Relaxed structures: F-43m BeTe(100) on P212121 GeF2(100)

8 cells of BeTe(100) on 3 of GeF2(100), with [011] along [001]; the film is strained by −0.4% and −4.3% in the plane and +2.0% along its normal. The learned potential PET-MAD placed the film on the substrate, for up to three pairs of terminations. DFT then relaxed up to 6 Å on each side of the interface, with the rest of the substrate held and the rest of the film rigid, and the same atoms of each slab alone.

The interface (56 Be, 108 F, 54 Ge and 56 Te atoms), relaxed in r2SCAN+rVV10:
274
Lattice="0 7.9519 0 -15.2709 0 0 0 0 53.76" pbc="T T F"
Ge -12.622 5.119 6.923
Ge -7.532 5.119 6.923
Ge -2.441 5.119 6.923
F -13.998 6.227 7.552
F -8.908 6.227 7.552
F -3.818 6.227 7.552
F -10.73 0.213 7.944
F -5.64 0.213 7.944
F -0.55 0.213 7.944
F -13.211 3.742 7.937
F -8.121 3.742 7.937
F -3.031 3.742 7.937
F -11.461 5.65 8.377
F -6.37 5.65 8.377
F -1.28 5.65 8.377
Ge -15.24 2.851 9.133
Ge -10.149 2.851 9.133
Ge -5.059 2.851 9.133
Ge -15.251 6.976 9.115
Ge -10.161 6.976 9.115
Ge -5.071 6.976 9.115
F -13.991 1.584 9.819
F -8.9 1.584 9.819
F -3.81 1.584 9.819
F -12.227 7.572 10.267
F -7.137 7.572 10.267
F -2.047 7.572 10.267
F -14.727 4.048 10.419
F -9.637 4.048 10.419
F -4.547 4.048 10.419
F -11.441 2.12 10.585
F -6.35 2.12 10.585
F -1.26 2.12 10.585
Ge -12.719 0.966 11.391
Ge -7.629 0.966 11.391
Ge -2.539 0.966 11.391
Ge -12.714 4.947 11.564
Ge -7.624 4.947 11.564
Ge -2.534 4.947 11.564
F -13.917 6.185 12.278
F -8.827 6.185 12.278
F -3.737 6.185 12.278
F -10.636 0.231 12.535
F -5.545 0.231 12.535
F -0.455 0.231 12.535
F -13.198 3.723 12.869
F -8.107 3.723 12.869
F -3.017 3.723 12.869
F -11.376 5.687 13.003
F -6.286 5.687 13.003
F -1.195 5.687 13.003
Ge -15.231 2.977 13.769
Ge -10.141 2.977 13.769
Ge -5.051 2.977 13.769
Ge -10.22 6.953 13.818
Ge -5.13 6.953 13.818
Ge -0.04 6.953 13.818
F -14.076 1.711 14.584
F -8.985 1.711 14.584
F -3.895 1.711 14.584
F -12.254 7.699 14.719
F -7.164 7.699 14.719
F -2.073 7.699 14.719
F -14.799 4.229 15.074
F -9.709 4.229 15.074
F -4.619 4.229 15.074
F -11.53 2.265 15.208
F -6.44 2.265 15.208
F -1.35 2.265 15.208
Ge -12.686 0.999 16.023
Ge -7.596 0.999 16.023
Ge -2.506 0.999 16.023
Ge -12.765 4.975 15.974
Ge -7.675 4.975 15.974
Ge -2.585 4.975 15.974
F -13.921 6.241 16.79
F -8.831 6.241 16.79
F -3.74 6.241 16.79
F -10.652 0.253 16.924
F -5.562 0.253 16.924
F -0.472 0.253 16.924
F -13.198 3.723 17.279
F -8.107 3.723 17.279
F -3.017 3.723 17.279
F -11.376 5.687 17.413
F -6.286 5.687 17.413
F -1.195 5.687 17.413
Ge -15.231 2.977 18.18
Ge -10.141 2.977 18.18
Ge -5.051 2.977 18.18
Ge -10.22 6.953 18.228
Ge -5.13 6.953 18.228
Ge -0.04 6.953 18.228
F -14.076 1.711 18.995
F -8.985 1.711 18.995
F -3.895 1.711 18.995
F -12.254 7.699 19.129
F -7.164 7.699 19.129
F -2.073 7.699 19.129
F -14.799 4.229 19.484
F -9.709 4.229 19.484
F -4.619 4.229 19.484
F -11.53 2.265 19.618
F -6.44 2.265 19.618
F -1.35 2.265 19.618
Ge -12.686 0.999 20.433
Ge -7.596 0.999 20.433
Ge -2.506 0.999 20.433
Ge -12.765 4.975 20.385
Ge -7.675 4.975 20.385
Ge -2.585 4.975 20.385
F -13.921 6.241 21.2
F -8.831 6.241 21.2
F -3.74 6.241 21.2
F -0.453 0.301 21.33
F -10.628 0.236 21.409
F -5.552 0.2 21.383
F -3.002 3.729 21.645
F -13.2 3.719 21.652
F -8.067 3.759 21.697
F -11.427 5.695 21.904
F -6.275 5.684 21.852
F -1.215 5.803 21.9
Ge -5.138 2.863 22.609
Ge -0.021 3.041 22.58
Ge -5.071 6.88 22.638
Ge -0.007 7.027 22.649
Ge -10.205 6.907 22.665
Ge -10.203 2.877 22.942
F -14.156 1.806 23.305
F -3.858 1.757 23.527
F -9.145 1.513 23.618
F -1.902 0.025 23.703
F -4.788 4.206 23.731
F -7.193 7.683 23.719
F -12.016 7.871 23.711
F -14.713 4.381 23.886
F -6.521 2.242 24.09
F -1.31 2.528 24.115
F -11.596 2.419 24.286
F -9.465 3.982 24.341
Ge -7.876 5.131 24.773
Ge -2.479 1.265 24.944
Ge -12.746 0.994 24.989
Ge -7.522 0.951 25.037
Ge -2.723 5.18 24.979
F -13.416 6.081 25.47
Ge -13.645 4.322 25.587
F -8.972 6.273 25.591
F -5.369 0.166 25.684
F -4.789 5.61 25.817
F -2.827 3.823 26.121
F -2.421 6.512 26.234
F -11.147 0.76 26.311
F -0.234 0.876 26.35
F -0.096 4.76 26.545
F -7.602 4.282 26.585
F -11.301 4.718 26.562
Ge -4.88 6.949 27
F -6.803 6.584 27.124
Be -11.22 0.345 27.754
Be -7.322 5.224 27.766
Ge -0.063 7.811 27.822
Be -0.122 5.427 27.911
Ge -11.273 5.927 27.886
Be -3.962 0.301 28.587
Te -13.247 0.945 29.13
Te -9.428 0.971 29.185
Te -13.37 5.011 29.276
Te -9.293 5.038 29.317
Te -1.978 5.029 29.297
Te -1.904 0.981 29.356
Te -5.906 1.087 29.385
Te -5.555 4.947 29.356
Be -9.505 2.908 30.624
Be -13.298 2.962 30.655
Be -1.832 3.139 30.736
Be -13.303 6.996 30.739
Be -5.711 6.964 30.726
Be -9.434 7.061 30.715
Be -5.638 3.009 30.787
Be -1.873 6.886 30.807
Te -11.395 2.989 32.126
Te -15.184 2.987 32.154
Te -7.609 3.009 32.178
Te -3.728 2.993 32.217
Te -15.202 6.988 32.206
Te -11.379 6.972 32.166
Te -7.582 6.99 32.233
Te -3.789 6.973 32.227
Be -15.205 1.014 33.609
Be -11.393 1.007 33.583
Be -7.576 1.03 33.602
Be -3.753 1.005 33.612
Be -15.199 4.985 33.597
Be -11.397 4.982 33.581
Be -7.586 4.988 33.597
Be -3.756 4.988 33.612
Te -13.301 1.011 35.065
Te -9.483 1.011 35.065
Te -5.665 1.011 35.065
Te -1.847 1.011 35.065
Te -13.301 4.987 35.065
Te -9.483 4.987 35.065
Te -5.665 4.987 35.065
Te -1.847 4.987 35.065
Be -13.3 2.999 36.477
Be -9.483 2.999 36.477
Be -5.665 2.999 36.477
Be -1.847 2.999 36.477
Be -13.3 6.975 36.477
Be -9.483 6.975 36.477
Be -5.665 6.975 36.477
Be -1.847 6.975 36.477
Te -15.209 2.999 37.943
Te -11.392 2.999 37.943
Te -7.574 2.999 37.943
Te -3.756 2.999 37.943
Te -15.209 6.975 37.943
Te -11.392 6.975 37.943
Te -7.574 6.975 37.943
Te -3.756 6.975 37.943
Be -15.209 1.011 39.355
Be -11.392 1.011 39.355
Be -7.574 1.011 39.355
Be -3.756 1.011 39.355
Be -15.209 4.987 39.355
Be -11.392 4.987 39.355
Be -7.574 4.987 39.355
Be -3.756 4.987 39.355
Te -13.301 1.011 40.822
Te -9.483 1.011 40.822
Te -5.665 1.011 40.822
Te -1.847 1.011 40.822
Te -13.301 4.987 40.822
Te -9.483 4.987 40.822
Te -5.665 4.987 40.822
Te -1.847 4.987 40.822
Be -13.3 2.999 42.234
Be -9.483 2.999 42.234
Be -5.665 2.999 42.234
Be -1.847 2.999 42.234
Be -13.3 6.975 42.234
Be -9.483 6.975 42.234
Be -5.665 6.975 42.234
Be -1.847 6.975 42.234
Te -15.234 2.998 43.727
Te -11.381 2.999 43.674
Te -7.598 2.998 43.727
Te -3.746 2.999 43.674
Te -15.199 6.975 43.674
Te -11.416 6.974 43.727
Te -7.564 6.975 43.674
Te -3.781 6.974 43.727
Be -15.156 0.951 45.193
Be -7.521 0.951 45.193
Be -11.339 1.07 45.191
Be -3.704 1.07 45.191
Be -11.338 4.927 45.193
Be -3.703 4.927 45.193
Be -15.157 5.046 45.191
Be -7.521 5.046 45.191
Be -9.081 2.998 45.949
Be -1.446 2.998 45.949
Be -12.899 6.974 45.949
Be -5.264 6.974 45.949
Te -9.429 0.877 46.673
Te -1.793 0.877 46.673
Te -13.246 1.141 46.673
Te -5.611 1.141 46.673
Te -13.246 4.853 46.673
Te -5.611 4.853 46.673
Te -9.428 5.116 46.673
Te -1.793 5.116 46.673

The strained slab of F-43m BeTe(100) alone (56 Be and 56 Te atoms), relaxed in r2SCAN+rVV10:
112
Lattice="0 7.9519 0 -15.2709 0 0 0 0 30.72" pbc="T T F"
Te -9.307 0.902 6.625
Te -1.672 1.076 6.624
Te -9.633 4.878 6.626
Te -5.49 4.96 6.65
Te -1.997 5.05 6.624
Te -13.45 0.982 6.651
Te -5.815 0.995 6.651
Te -13.126 4.969 6.651
Be -11.382 0.412 7.272
Be -3.747 1.564 7.272
Be -7.558 4.393 7.271
Be -15.193 5.539 7.272
Be -9.54 2.902 8.077
Be -13.287 2.976 8.108
Be -5.654 2.977 8.102
Be -1.763 3.051 8.077
Be -9.399 6.878 8.077
Be -13.287 6.951 8.102
Be -5.652 6.953 8.107
Be -1.906 7.027 8.075
Te -15.185 2.996 9.622
Te -11.389 2.954 9.622
Te -7.581 2.989 9.619
Te -3.725 2.962 9.618
Te -15.216 6.937 9.618
Te -7.55 6.931 9.622
Te -11.36 6.965 9.619
Te -3.754 6.973 9.621
Be -7.561 0.945 11.017
Be -15.197 1.03 11.017
Be -11.378 0.999 11.028
Be -3.742 0.976 11.027
Be -11.377 4.92 11.018
Be -15.197 4.951 11.027
Be -7.561 4.975 11.027
Be -3.742 5.007 11.017
Te -13.287 0.986 12.484
Te -9.469 0.986 12.484
Te -5.652 0.986 12.484
Te -1.834 0.986 12.484
Te -13.287 4.962 12.484
Te -9.469 4.962 12.484
Te -5.652 4.962 12.484
Te -1.834 4.962 12.484
Be -13.287 2.975 13.896
Be -9.469 2.975 13.896
Be -5.652 2.975 13.896
Be -1.834 2.975 13.896
Be -13.287 6.951 13.896
Be -9.469 6.951 13.896
Be -5.652 6.951 13.896
Be -1.834 6.951 13.896
Te -15.196 2.974 15.362
Te -11.378 2.974 15.362
Te -7.561 2.974 15.362
Te -3.743 2.974 15.362
Te -15.196 6.95 15.362
Te -11.378 6.95 15.362
Te -7.561 6.95 15.362
Te -3.743 6.95 15.362
Be -15.196 0.987 16.775
Be -11.378 0.987 16.775
Be -7.56 0.987 16.775
Be -3.743 0.987 16.775
Be -15.196 4.963 16.775
Be -11.378 4.963 16.775
Be -7.56 4.963 16.775
Be -3.743 4.963 16.775
Te -13.287 0.986 18.241
Te -9.469 0.986 18.241
Te -5.652 0.986 18.241
Te -1.834 0.986 18.241
Te -13.287 4.962 18.241
Te -9.469 4.962 18.241
Te -5.652 4.962 18.241
Te -1.834 4.962 18.241
Be -13.287 2.975 19.653
Be -9.469 2.975 19.653
Be -5.652 2.975 19.653
Be -1.834 2.975 19.653
Be -13.287 6.951 19.653
Be -9.469 6.951 19.653
Be -5.652 6.951 19.653
Be -1.834 6.951 19.653
Te -15.22 2.973 21.146
Te -11.368 2.974 21.093
Te -7.585 2.973 21.146
Te -3.732 2.974 21.093
Te -11.403 6.949 21.146
Te -3.767 6.949 21.146
Te -15.186 6.95 21.093
Te -7.55 6.95 21.093
Be -15.143 0.927 22.613
Be -7.507 0.927 22.613
Be -11.325 1.046 22.61
Be -3.69 1.046 22.61
Be -11.325 4.903 22.613
Be -3.689 4.903 22.613
Be -15.143 5.021 22.61
Be -7.508 5.021 22.61
Be -9.068 2.973 23.368
Be -1.432 2.973 23.368
Be -12.886 6.949 23.368
Be -5.25 6.949 23.368
Te -9.415 0.852 24.092
Te -1.78 0.852 24.092
Te -13.233 1.116 24.092
Te -5.597 1.116 24.092
Te -13.233 4.828 24.092
Te -5.597 4.828 24.092
Te -9.415 5.092 24.092
Te -1.779 5.092 24.092

The interface (56 Be, 108 F, 54 Ge and 56 Te atoms), relaxed in r2SCAN+rVV10:
274
Lattice="0 7.9519 0 -15.2709 0 0 0 0 56" pbc="T T F"
Ge -12.622 5.119 6.63
Ge -7.532 5.119 6.63
Ge -2.441 5.119 6.63
F -13.998 6.227 7.259
F -8.908 6.227 7.259
F -3.818 6.227 7.259
F -13.211 3.742 7.645
F -8.121 3.742 7.645
F -3.031 3.742 7.645
F -10.73 0.213 7.651
F -5.64 0.213 7.651
F -0.55 0.213 7.651
F -11.461 5.65 8.084
F -6.37 5.65 8.084
F -1.28 5.65 8.084
Ge -15.24 2.851 8.84
Ge -10.149 2.851 8.84
Ge -5.059 2.851 8.84
Ge -15.251 6.976 8.823
Ge -10.161 6.976 8.823
Ge -5.071 6.976 8.823
F -13.991 1.584 9.526
F -8.9 1.584 9.526
F -3.81 1.584 9.526
F -12.227 7.572 9.974
F -7.137 7.572 9.974
F -2.047 7.572 9.974
F -14.727 4.048 10.126
F -9.637 4.048 10.126
F -4.547 4.048 10.126
F -11.441 2.12 10.292
F -6.35 2.12 10.292
F -1.26 2.12 10.292
Ge -12.719 0.966 11.098
Ge -7.629 0.966 11.098
Ge -2.539 0.966 11.098
Ge -12.714 4.947 11.271
Ge -7.624 4.947 11.271
Ge -2.534 4.947 11.271
F -13.917 6.185 11.985
F -8.827 6.185 11.985
F -3.737 6.185 11.985
F -10.636 0.231 12.242
F -5.545 0.231 12.242
F -0.455 0.231 12.242
F -13.198 3.723 12.576
F -8.107 3.723 12.576
F -3.017 3.723 12.576
F -11.376 5.687 12.71
F -6.286 5.687 12.71
F -1.195 5.687 12.71
Ge -15.231 2.977 13.477
Ge -10.141 2.977 13.477
Ge -5.051 2.977 13.477
Ge -10.22 6.953 13.525
Ge -5.13 6.953 13.525
Ge -0.04 6.953 13.525
F -14.076 1.711 14.292
F -8.985 1.711 14.292
F -3.895 1.711 14.292
F -12.254 7.699 14.426
F -7.164 7.699 14.426
F -2.073 7.699 14.426
F -14.799 4.229 14.781
F -9.709 4.229 14.781
F -4.619 4.229 14.781
F -11.53 2.265 14.915
F -6.44 2.265 14.915
F -1.35 2.265 14.915
Ge -12.686 0.999 15.73
Ge -7.596 0.999 15.73
Ge -2.506 0.999 15.73
Ge -12.765 4.975 15.682
Ge -7.675 4.975 15.682
Ge -2.585 4.975 15.682
F -13.921 6.241 16.497
F -8.831 6.241 16.497
F -3.74 6.241 16.497
F -10.652 0.253 16.631
F -5.562 0.253 16.631
F -0.472 0.253 16.631
F -13.198 3.723 16.986
F -8.107 3.723 16.986
F -3.017 3.723 16.986
F -11.376 5.687 17.12
F -6.286 5.687 17.12
F -1.195 5.687 17.12
Ge -15.231 2.977 17.887
Ge -10.141 2.977 17.887
Ge -5.051 2.977 17.887
Ge -10.22 6.953 17.936
Ge -5.13 6.953 17.936
Ge -0.04 6.953 17.936
F -14.076 1.711 18.702
F -8.985 1.711 18.702
F -3.895 1.711 18.702
F -12.254 7.699 18.836
F -7.164 7.699 18.836
F -2.073 7.699 18.836
F -14.799 4.229 19.191
F -9.709 4.229 19.191
F -4.619 4.229 19.191
F -11.53 2.265 19.326
F -6.44 2.265 19.326
F -1.35 2.265 19.326
Ge -12.686 0.999 20.141
Ge -7.596 0.999 20.141
Ge -2.506 0.999 20.141
Ge -12.765 4.975 20.092
Ge -7.675 4.975 20.092
Ge -2.585 4.975 20.092
F -13.921 6.241 20.907
F -8.831 6.241 20.907
F -3.74 6.241 20.907
F -5.551 0.22 21.034
F -10.646 0.241 21.056
F -0.453 0.249 21.051
F -13.202 3.736 21.397
F -8.08 3.747 21.403
F -3.004 3.721 21.357
F -11.382 5.722 21.613
F -6.304 5.704 21.57
F -1.187 5.707 21.577
Ge -5.111 6.935 22.336
Ge -5.131 2.946 22.358
Ge -15.173 3.002 22.367
Ge -10.19 6.973 22.362
Ge -0.053 6.973 22.364
Ge -10.108 3.124 22.485
F -3.852 1.749 23.231
F -14.006 1.781 23.205
F -8.946 1.85 23.332
F -2.041 7.763 23.256
F -7.146 7.944 23.308
F -4.673 4.338 23.432
F -12.129 7.923 23.381
F -14.747 4.266 23.617
F -9.617 4.38 23.684
F -1.296 2.248 23.91
F -6.388 2.459 23.909
F -11.539 2.502 23.96
Ge -2.577 4.64 24.538
Ge -2.564 1.028 24.576
Ge -7.576 1.161 24.644
Ge -12.635 1.165 24.677
Ge -12.865 5.111 24.745
Ge -7.499 5.195 25.138
F -5.352 0.084 25.467
F -3.318 3.314 25.491
F -3.723 5.934 25.503
F -10.467 0.528 25.583
F -14.268 6.163 25.622
F -13.144 3.841 25.954
F -1.069 4.483 26.001
F -8.878 6.381 26.012
F -7.928 3.832 26.165
F -11.575 6.192 26.178
F -6.195 5.847 26.621
F -1.254 6.951 26.723
Ge -4.684 7.019 26.809
Ge -10.305 7.3 26.957
Ge -0.148 5.623 27.158
Te -7.059 0.537 28.801
Te -14.163 0.627 28.772
Te -10.695 4.285 28.808
Te -3.123 4.383 28.79
Be -14.39 7.026 30.445
Be -14.374 2.016 30.548
Be -6.83 1.978 30.55
Be -10.642 5.811 30.504
Be -3.009 5.873 30.518
Be -6.853 6.984 30.517
Be -10.626 2.908 30.596
Be -2.988 2.959 30.551
Te -12.533 6.428 31.85
Te -4.915 6.457 31.838
Te -1.061 6.46 31.785
Te -4.899 2.446 31.874
Te -8.711 2.452 31.925
Te -1.058 2.47 31.854
Te -8.74 6.408 31.857
Te -12.521 2.464 31.956
Be -12.503 0.447 33.31
Be -8.745 0.443 33.304
Be -4.874 0.467 33.305
Be -1.101 0.469 33.273
Be -12.556 4.471 33.321
Be -8.688 4.45 33.318
Be -4.933 4.46 33.278
Be -1.037 4.477 33.264
Te -14.445 0.466 34.74
Te -6.808 0.464 34.748
Te -2.984 4.459 34.717
Te -10.622 0.466 34.779
Te -2.981 0.472 34.76
Te -14.447 4.457 34.771
Te -10.621 4.457 34.759
Te -6.799 4.452 34.773
Be -14.438 2.461 36.158
Be -10.621 2.461 36.158
Be -6.803 2.461 36.158
Be -2.985 2.461 36.158
Be -14.438 6.437 36.158
Be -10.621 6.437 36.158
Be -6.803 6.437 36.158
Be -2.985 6.437 36.158
Te -12.53 2.461 37.624
Te -8.712 2.461 37.624
Te -4.894 2.461 37.624
Te -1.077 2.461 37.624
Te -12.53 6.437 37.624
Te -8.712 6.437 37.624
Te -4.894 6.437 37.624
Te -1.077 6.437 37.624
Be -12.53 0.473 39.037
Be -8.712 0.473 39.037
Be -4.894 0.473 39.037
Be -1.076 0.473 39.037
Be -12.53 4.449 39.037
Be -8.712 4.449 39.037
Be -4.894 4.449 39.037
Be -1.076 4.449 39.037
Te -14.439 0.473 40.503
Te -10.621 0.473 40.503
Te -6.803 0.473 40.503
Te -2.985 0.473 40.503
Te -14.439 4.449 40.503
Te -10.621 4.449 40.503
Te -6.803 4.449 40.503
Te -2.985 4.449 40.503
Be -14.438 2.461 41.915
Be -10.621 2.461 41.915
Be -6.803 2.461 41.915
Be -2.985 2.461 41.915
Be -14.438 6.437 41.915
Be -10.621 6.437 41.915
Be -6.803 6.437 41.915
Be -2.985 6.437 41.915
Te -12.53 2.461 43.381
Te -8.712 2.461 43.381
Te -4.894 2.461 43.381
Te -1.077 2.461 43.381
Te -12.53 6.437 43.381
Te -8.712 6.437 43.381
Te -4.894 6.437 43.381
Te -1.077 6.437 43.381
Be -12.529 0.446 44.788
Be -4.894 0.446 44.788
Be -8.713 0.503 44.786
Be -1.077 0.503 44.786
Be -8.711 4.422 44.788
Be -1.076 4.422 44.788
Be -12.53 4.479 44.786
Be -4.895 4.479 44.786
Te -14.441 0.476 46.269
Te -10.619 0.475 46.27
Te -6.805 0.476 46.269
Te -2.983 0.475 46.27
Te -14.436 4.451 46.27
Te -10.623 4.452 46.269
Te -6.801 4.451 46.27
Te -2.987 4.452 46.269
Be -13.93 2.463 47.538
Be -11.134 2.464 47.536
Be -6.295 2.463 47.538
Be -3.498 2.464 47.536
Be -14.952 6.44 47.536
Be -10.113 6.439 47.538
Be -7.316 6.44 47.536
Be -2.477 6.439 47.538
Te -12.531 2.461 49.329
Te -4.896 2.461 49.329
Te -8.713 6.437 49.329
Te -1.078 6.437 49.329

The strained slab of F-43m BeTe(100) alone (56 Be and 56 Te atoms), relaxed in r2SCAN+rVV10:
112
Lattice="0 7.9519 0 -15.2709 0 0 0 0 33.6" pbc="T T F"
Te -14.432 0.481 6.52
Te -6.797 0.481 6.52
Te -10.616 4.458 6.519
Te -2.98 4.457 6.518
Be -14.429 1.931 8.272
Be -6.793 1.931 8.272
Be -10.612 3.009 8.272
Be -2.977 3.009 8.271
Be -10.612 5.907 8.271
Be -2.976 5.906 8.271
Be -14.43 6.984 8.273
Be -6.794 6.985 8.273
Te -12.52 2.47 9.608
Te -8.703 2.471 9.608
Te -4.884 2.47 9.608
Te -1.068 2.471 9.608
Te -12.52 6.447 9.608
Te -8.703 6.446 9.608
Te -4.884 6.447 9.608
Te -1.068 6.446 9.608
Be -12.489 0.483 11.036
Be -8.733 0.483 11.035
Be -4.854 0.483 11.036
Be -1.098 0.483 11.035
Be -12.551 4.459 11.035
Be -8.671 4.458 11.035
Be -4.915 4.459 11.035
Be -1.036 4.459 11.035
Te -14.429 0.483 12.477
Te -10.611 0.483 12.508
Te -6.793 0.483 12.476
Te -2.975 0.483 12.508
Te -14.429 4.459 12.508
Te -10.611 4.459 12.476
Te -6.793 4.459 12.508
Te -2.975 4.459 12.476
Be -14.429 2.471 13.895
Be -10.611 2.471 13.895
Be -6.793 2.471 13.895
Be -2.975 2.471 13.895
Be -14.429 6.447 13.895
Be -10.611 6.447 13.895
Be -6.793 6.447 13.895
Be -2.975 6.447 13.895
Te -12.52 2.471 15.361
Te -8.702 2.471 15.361
Te -4.884 2.471 15.361
Te -1.067 2.471 15.361
Te -12.52 6.447 15.361
Te -8.702 6.447 15.361
Te -4.884 6.447 15.361
Te -1.067 6.447 15.361
Be -12.52 0.483 16.773
Be -8.702 0.483 16.773
Be -4.884 0.483 16.773
Be -1.067 0.483 16.773
Be -12.52 4.459 16.773
Be -8.702 4.459 16.773
Be -4.884 4.459 16.773
Be -1.067 4.459 16.773
Te -14.429 0.483 18.239
Te -10.611 0.483 18.239
Te -6.793 0.483 18.239
Te -2.976 0.483 18.239
Te -14.429 4.459 18.239
Te -10.611 4.459 18.239
Te -6.793 4.459 18.239
Te -2.976 4.459 18.239
Be -14.429 2.471 19.651
Be -10.611 2.471 19.651
Be -6.793 2.471 19.651
Be -2.975 2.471 19.651
Be -14.429 6.447 19.651
Be -10.611 6.447 19.651
Be -6.793 6.447 19.651
Be -2.975 6.447 19.651
Te -12.52 2.471 21.117
Te -8.702 2.471 21.117
Te -4.884 2.471 21.117
Te -1.067 2.471 21.117
Te -12.52 6.447 21.117
Te -8.702 6.447 21.117
Te -4.884 6.447 21.117
Te -1.067 6.447 21.117
Be -12.519 0.456 22.525
Be -8.703 0.512 22.523
Be -4.884 0.456 22.525
Be -1.067 0.512 22.523
Be -8.701 4.432 22.525
Be -1.066 4.432 22.525
Be -12.521 4.488 22.523
Be -4.885 4.488 22.523
Te -14.431 0.485 24.006
Te -10.609 0.484 24.007
Te -6.795 0.485 24.006
Te -2.973 0.484 24.007
Te -14.427 4.46 24.007
Te -10.613 4.461 24.006
Te -6.791 4.46 24.007
Te -2.978 4.461 24.006
Be -13.921 2.473 25.274
Be -11.124 2.473 25.272
Be -6.285 2.473 25.274
Be -3.489 2.473 25.272
Be -14.942 6.449 25.272
Be -10.103 6.449 25.274
Be -7.306 6.449 25.272
Be -2.467 6.449 25.274
Te -12.521 2.47 27.065
Te -4.886 2.47 27.065
Te -8.704 6.446 27.065
Te -1.068 6.446 27.065
